Relaxed structures: I41/a BaMoO4(101) on P63/mmc MoSe2(0001)

2 cells of BaMoO4(101) on 8 of MoSe2(0001), with [010] along [1-100]; the film is strained by +2.6% and −4.1% in the plane and +0.6% along its normal. The learned potential PET-MAD placed the film on the substrate, for up to three pairs of terminations. DFT then relaxed up to 6 Å on each side of the interface, with the rest of the substrate held and the rest of the film rigid, and the same atoms of each slab alone.

The interface (16 Ba, 48 Mo, 64 O and 64 Se atoms), relaxed in r2SCAN+rVV10:
192
Lattice="0 5.733 0 -13.2399 0 0 0 0 60.48" pbc="T T F"
Se -11.58 0.955 7.675
Se -8.27 0.955 7.675
Se -4.96 0.955 7.675
Se -1.65 0.955 7.675
Se -13.235 3.822 7.675
Se -9.925 3.822 7.675
Se -6.615 3.822 7.675
Se -3.305 3.822 7.675
Mo -13.237 1.91 9.329
Mo -9.927 1.91 9.329
Mo -6.617 1.91 9.329
Mo -3.307 1.91 9.329
Mo -11.582 4.777 9.329
Mo -8.272 4.777 9.329
Mo -4.962 4.777 9.329
Mo -1.652 4.777 9.329
Se -11.582 0.954 10.978
Se -8.272 0.954 10.978
Se -4.962 0.954 10.978
Se -1.653 0.954 10.978
Se -13.237 3.821 10.978
Se -9.928 3.821 10.978
Se -6.617 3.821 10.978
Se -3.307 3.821 10.978
Se -9.93 1.911 14.263
Se -6.62 1.911 14.263
Se -3.31 1.911 14.263
Se 0 1.911 14.263
Se -11.585 4.777 14.263
Se -8.275 4.777 14.263
Se -4.965 4.777 14.263
Se -1.655 4.777 14.263
Mo -11.585 0.956 15.922
Mo -8.275 0.956 15.922
Mo -4.965 0.956 15.922
Mo -1.655 0.956 15.922
Mo -9.93 3.822 15.922
Mo -6.62 3.822 15.922
Mo -3.31 3.822 15.922
Mo 0 3.822 15.922
Se -9.93 1.911 17.582
Se -6.62 1.911 17.582
Se -3.31 1.911 17.582
Se 0 1.911 17.582
Se -11.585 4.777 17.582
Se -8.275 4.777 17.582
Se -4.965 4.777 17.582
Se -1.655 4.777 17.582
Se -11.585 0.956 20.826
Se -8.275 0.956 20.826
Se -4.965 0.956 20.826
Se -1.655 0.956 20.826
Se -9.93 3.822 20.826
Se -6.62 3.822 20.826
Se -3.31 3.822 20.826
Se 0 3.822 20.826
Mo -9.93 1.911 22.485
Mo -6.62 1.911 22.485
Mo -3.31 1.911 22.485
Mo 0 1.911 22.485
Mo -11.585 4.777 22.485
Mo -8.275 4.777 22.485
Mo -4.965 4.777 22.485
Mo -1.655 4.777 22.485
Se -11.585 0.956 24.145
Se -8.275 0.956 24.145
Se -4.965 0.956 24.145
Se -1.655 0.956 24.145
Se -9.93 3.822 24.145
Se -6.62 3.822 24.145
Se -3.31 3.822 24.145
Se 0 3.822 24.145
Se -13.238 1.943 27.417
Se -9.929 1.937 27.392
Se -6.613 1.932 27.386
Se -3.297 1.939 27.399
Se -11.582 4.806 27.409
Se -8.278 4.798 27.385
Se -4.951 4.802 27.394
Se -1.649 4.809 27.406
Mo -8.274 0.976 29.041
Mo -4.954 0.987 29.047
Mo -6.621 3.848 29.036
Mo -11.569 0.986 29.062
Mo -1.66 0.979 29.07
Mo -9.918 3.841 29.058
Mo -3.297 3.844 29.061
Mo -0.001 3.864 29.067
Se -9.905 1.933 30.715
Se -6.62 1.931 30.692
Se -3.314 1.938 30.728
Se 0 1.95 30.703
Se -11.569 4.801 30.717
Se -8.266 4.805 30.707
Se -4.965 4.806 30.684
Se -1.658 4.807 30.738
O -10.645 2.475 33.693
O -3.975 5.322 33.671
Ba -5.964 3.583 33.836
Ba -12.583 0.695 33.861
O -1.786 1.338 34.037
O -8.416 4.184 34.059
O -7.334 1.338 34.55
O -0.706 4.199 34.558
Mo -3.22 0.692 34.818
Mo -9.854 3.551 34.841
O -4.327 2.064 35.122
O -10.937 4.934 35.162
O -5.809 5.135 35.95
O -12.435 2.26 35.97
Mo -7.017 0.7 36.148
Mo -0.4 3.561 36.157
O -9.438 2.746 36.376
O -2.81 5.631 36.36
O -1.815 2.794 36.903
O -8.425 5.66 36.901
O -6.463 2.033 37.188
O -13.086 4.895 37.198
Ba -10.879 0.692 37.48
Ba -4.26 3.564 37.465
Ba -1.514 0.715 38.71
Ba -8.134 3.581 38.71
O -12.582 2.303 38.929
O -5.962 5.169 38.929
O -3.998 1.425 39.238
O -10.618 4.292 39.238
O -9.594 1.43 39.699
O -2.974 4.296 39.699
Mo -5.405 0.709 40.026
Mo -12.025 3.576 40.026
O -6.58 2.023 40.272
O -13.2 4.889 40.272
O -1.394 2.269 41.029
O -8.014 5.135 41.029
Mo -9.187 0.717 41.275
Mo -2.567 3.584 41.275
O -11.619 2.864 41.602
O -4.999 5.731 41.602
O -10.594 0 42.063
O -3.974 2.867 42.063
O -8.629 1.989 42.373
O -2.009 4.855 42.373
Ba -13.079 0.71 42.588
Ba -6.459 3.576 42.588
Ba -3.683 0.715 43.853
Ba -10.303 3.581 43.853
O -1.511 2.303 44.071
O -8.13 5.169 44.071
O -6.167 1.425 44.38
O -12.787 4.292 44.38
O -11.763 1.43 44.842
O -5.143 4.296 44.842
Mo -7.574 0.709 45.168
Mo -0.954 3.576 45.168
O -8.749 2.023 45.414
O -2.129 4.889 45.414
O -3.563 2.269 46.171
O -10.183 5.135 46.171
Mo -11.356 0.717 46.417
Mo -4.736 3.584 46.417
O -0.548 2.864 46.745
O -7.168 5.731 46.745
O -12.763 0 47.205
O -6.143 2.867 47.205
O -10.798 1.989 47.515
O -4.178 4.855 47.515
Ba -2.008 0.71 47.73
Ba -8.628 3.576 47.73
Ba -5.885 0.726 48.98
Ba -12.505 3.593 48.98
O -3.691 2.281 49.243
O -10.31 5.147 49.243
O -8.336 1.483 49.554
O -1.716 4.35 49.554
O -0.695 1.512 50.076
O -7.315 4.379 50.076
Mo -9.754 0.728 50.303
Mo -3.134 3.595 50.303
O -10.944 2.042 50.516
O -4.324 4.908 50.516
O -5.828 2.207 51.347
O -12.448 5.073 51.347
Mo -0.314 0.72 51.627
Mo -6.934 3.587 51.627
O -9.458 0.053 51.89
O -2.838 2.92 51.89
O -1.766 0.083 52.38
O -8.386 2.95 52.38
Ba -4.207 0.691 52.648
Ba -10.827 3.557 52.648
O -12.794 1.817 52.771
O -6.174 4.683 52.771

The strained slab of I41/a BaMoO4(101) alone (16 Ba, 16 Mo and 64 O atoms), relaxed in r2SCAN+rVV10:
96
Lattice="0 5.733 0 -13.2399 0 0 0 0 33.6" pbc="T T F"
O -10.606 2.475 7.249
O -3.986 5.341 7.249
Ba -12.567 0.728 7.399
Ba -5.948 3.594 7.399
O -1.77 1.335 7.647
O -8.39 4.202 7.647
O -7.314 1.363 8.139
O -0.694 4.229 8.139
Mo -3.222 0.697 8.403
Mo -9.842 3.563 8.403
O -4.323 2.078 8.694
O -10.943 4.944 8.694
O -12.441 2.247 9.518
O -5.821 5.113 9.518
Mo -7.013 0.694 9.727
Mo -0.393 3.56 9.727
O -9.454 2.768 9.949
O -2.834 5.635 9.949
O -1.813 2.801 10.47
O -8.433 5.667 10.47
O -6.453 2.009 10.785
O -13.073 4.875 10.785
Ba -10.883 0.691 11.05
Ba -4.263 3.558 11.05
Ba -1.52 0.707 12.29
Ba -8.14 3.573 12.29
O -12.587 2.295 12.509
O -5.967 5.161 12.509
O -4.004 1.417 12.818
O -10.624 4.284 12.818
O -9.6 1.422 13.279
O -2.98 4.288 13.279
Mo -5.411 0.701 13.606
Mo -12.031 3.568 13.606
O -6.586 2.015 13.852
O -13.206 4.881 13.852
O -1.399 2.261 14.608
O -8.02 5.127 14.608
Mo -9.193 0.709 14.854
Mo -2.573 3.576 14.854
O -11.625 2.856 15.182
O -5.005 5.723 15.182
O -3.98 2.859 15.643
O -10.599 5.725 15.643
O -8.634 1.981 15.952
O -2.015 4.847 15.952
Ba -13.085 0.702 16.168
Ba -6.465 3.568 16.168
Ba -3.689 0.707 17.432
Ba -10.309 3.573 17.432
O -1.516 2.295 17.651
O -8.136 5.161 17.651
O -6.173 1.417 17.96
O -12.793 4.284 17.96
O -11.769 1.422 18.421
O -5.149 4.288 18.421
Mo -7.58 0.701 18.748
Mo -0.96 3.568 18.748
O -8.754 2.015 18.994
O -2.135 4.881 18.994
O -3.568 2.261 19.751
O -10.188 5.127 19.751
Mo -11.361 0.709 19.997
Mo -4.742 3.576 19.997
O -0.554 2.856 20.324
O -7.174 5.723 20.324
O -6.148 2.859 20.785
O -12.768 5.725 20.785
O -10.803 1.981 21.095
O -4.183 4.847 21.095
Ba -2.014 0.702 21.31
Ba -8.634 3.568 21.31
Ba -5.891 0.718 22.56
Ba -12.511 3.585 22.56
O -3.696 2.273 22.823
O -10.316 5.139 22.823
O -8.341 1.475 23.134
O -1.721 4.342 23.134
O -0.7 1.504 23.656
O -7.32 4.371 23.656
Mo -9.759 0.72 23.883
Mo -3.139 3.587 23.883
O -10.95 2.034 24.096
O -4.33 4.9 24.096
O -5.834 2.199 24.927
O -12.454 5.065 24.927
Mo -0.32 0.712 25.206
Mo -6.94 3.579 25.206
O -9.464 0.045 25.47
O -2.844 2.912 25.47
O -1.772 0.075 25.96
O -8.392 2.942 25.96
Ba -4.213 0.683 26.228
Ba -10.833 3.549 26.228
O -12.8 1.808 26.35
O -6.18 4.675 26.35
